Relaxed surfaces of Tc5Si3 (P4/mmm)

Miller indices refer to the conventional cell with roughly a = 3.0 Å, c = 12.2 Å. A slab's termination, or an adsorbate's site, needn't be the most stable one. Unless it was free, the lattice is the bulk crystal's, which may come from another functional.

A (104) slab (15 Si and 25 Tc atoms), relaxed in r2SCAN:
40
Lattice="2.9142 0 0 0 16.9591 0 0 0 23.0369" pbc="T T F"
Si 1.457 0.071 7.175
Tc 0 2.104 7.293
Si 0 6.453 7.266
Tc 1.457 8.519 7.339
Tc 0 14.984 7.27
Tc 1.457 4.333 7.4
Si 1.457 12.869 7.384
Tc 0 10.745 7.458
Si 0 4.488 9.349
Si 1.457 15.024 9.259
Tc 0 0.148 9.357
Tc 1.457 2.362 9.414
Tc 1.457 6.564 9.412
Si 1.457 10.93 9.438
Tc 0 8.762 9.46
Tc 0 13.024 9.456
Tc 0 15.154 11.435
Si 0 2.47 11.518
Tc 1.457 4.535 11.468
Tc 0 10.95 11.518
Si 1.457 13.001 11.478
Tc 1.457 0.406 11.569
Tc 0 6.746 11.601
Si 1.457 8.898 11.559
Tc 1.457 2.579 13.623
Tc 0 8.876 13.581
Si 1.457 10.97 13.599
Tc 0 13.138 13.577
Tc 1.457 15.335 13.625
Si 0 0.453 13.688
Tc 0 4.792 13.68
Si 1.457 6.876 13.778
Tc 1.457 0.608 15.636
Tc 0 11.155 15.579
Tc 0 2.837 15.744
Si 1.457 9.03 15.653
Tc 1.457 13.381 15.698
Tc 0 6.916 15.767
Si 0 15.447 15.771
Si 1.457 4.87 15.861

A (110) slab (15 Si and 25 Tc atoms), relaxed in r2SCAN:
40
Lattice="4.1213 0 0 0 12.3178 0 0 0 22.6826" pbc="T T F"
Si 0 6.159 7.053
Tc 0 0 7.152
Si 2.061 1.525 7.157
Si 2.061 10.793 7.157
Tc 0 3.079 7.335
Tc 0 9.239 7.335
Tc 2.061 4.653 7.351
Tc 2.061 7.665 7.351
Tc 2.061 0 9.222
Si 0 1.409 9.2
Si 0 10.909 9.2
Tc 2.061 2.991 9.32
Tc 0 4.664 9.321
Si 2.061 6.159 9.272
Tc 0 7.654 9.321
Tc 2.061 9.327 9.32
Tc 0 0 11.341
Si 2.061 1.397 11.341
Tc 0 2.975 11.341
Tc 2.061 4.669 11.341
Si 0 6.159 11.341
Tc 2.061 7.648 11.341
Tc 0 9.343 11.341
Si 2.061 10.921 11.341
Tc 2.061 2.991 13.363
Tc 0 4.664 13.361
Si 2.061 6.159 13.41
Tc 0 7.654 13.361
Tc 2.061 9.327 13.363
Tc 2.061 0 13.461
Si 0 1.409 13.483
Si 0 10.909 13.483
Tc 0 3.079 15.348
Tc 2.061 4.653 15.332
Tc 2.061 7.665 15.332
Tc 0 9.239 15.348
Tc 0 0 15.531
Si 2.061 1.525 15.526
Si 2.061 10.793 15.526
Si 0 6.159 15.629

A (103) slab (30 Si and 50 Tc atoms), relaxed in r2SCAN:
80
Lattice="5.8284 0 0 0 15.105 0 0 0 26.3224" pbc="T T F"
Si 0 4.731 7.432
Tc 1.52 2.814 7.696
Tc 4.308 2.814 7.696
Tc 2.914 0.486 7.856
Tc 0 0.733 7.872
Si 1.263 13.723 7.968
Si 4.565 13.723 7.968
Tc 0 11.643 8.42
Tc 2.914 11.915 8.399
Si 1.587 9.737 8.773
Si 4.242 9.737 8.773
Tc 0 7.692 9.114
Tc 2.914 7.626 9.178
Tc 1.456 5.448 9.272
Tc 4.373 5.448 9.272
Si 0 3.303 9.559
Si 2.914 3.43 9.555
Tc 1.464 1.214 9.922
Tc 4.365 1.214 9.922
Tc 0 14.112 10.191
Tc 2.914 14.144 10.2
Si 1.448 12.071 10.394
Si 4.38 12.071 10.394
Tc 2.914 10.14 10.844
Tc 0 10.102 10.856
Si 1.449 8.055 11.098
Si 4.38 8.055 11.098
Tc 0 5.912 11.388
Tc 2.914 5.926 11.436
Tc 1.452 3.698 11.606
Tc 4.377 3.698 11.606
Si 0 1.639 11.968
Si 2.914 1.658 11.955
Tc 1.459 14.686 12.325
Tc 4.369 14.686 12.325
Tc 0 12.496 12.542
Tc 2.914 12.486 12.548
Si 1.448 10.378 12.854
Si 4.381 10.378 12.854
Tc 0 8.33 13.172
Tc 2.914 8.386 13.15
Si 1.467 6.339 13.468
Si 4.362 6.339 13.468
Tc 0 4.231 13.775
Tc 2.914 4.221 13.78
Tc 1.455 2.03 13.997
Tc 4.373 2.03 13.997
Si 0 15.059 14.367
Si 2.914 15.077 14.354
Tc 1.462 13.019 14.716
Tc 4.366 13.019 14.716
Tc 0 10.791 14.886
Tc 2.914 10.805 14.934
Si 1.465 8.661 15.224
Si 4.363 8.661 15.224
Tc 0 6.577 15.479
Tc 2.914 6.615 15.466
Si 1.466 4.645 15.928
Si 4.362 4.645 15.928
Tc 0 2.573 16.122
Tc 2.914 2.604 16.131
Tc 1.45 0.398 16.401
Tc 4.378 0.398 16.401
Si 0 13.286 16.767
Si 2.914 13.413 16.764
Tc 0 9.09 17.145
Tc 1.458 11.269 17.05
Tc 4.37 11.269 17.05
Tc 2.914 9.024 17.208
Si 1.327 6.98 17.549
Si 4.501 6.98 17.549
Tc 0 4.802 17.923
Tc 2.914 5.074 17.902
Si 1.651 2.993 18.354
Si 4.177 2.993 18.354
Tc 2.914 0.878 18.45
Tc 0 1.125 18.466
Tc 1.394 13.903 18.626
Tc 4.434 13.903 18.626
Si 2.914 11.986 18.891

A (001) slab (6 Si and 10 Tc atoms), relaxed in r2SCAN with the first 6 atoms held:
16
Lattice="4.1213 0 0 0 4.1213 0 0 0 26.7578" pbc="T T F"
Tc 0 0 11.654
Tc 2.061 2.061 11.654
Tc 2.061 0 13.339
Tc 0 2.061 13.339
Si 0 0 14.824
Si 2.061 2.061 14.824
Si 2.061 0 7.51
Tc 0 0 8.779
Tc 2.061 2.061 8.779
Si 0 2.061 10.063
Si 2.061 0 10.196
Tc 0 2.061 16.274
Tc 2.061 0 16.366
Tc 0 0 17.948
Tc 2.061 2.061 17.948
Si 0 2.061 19.212
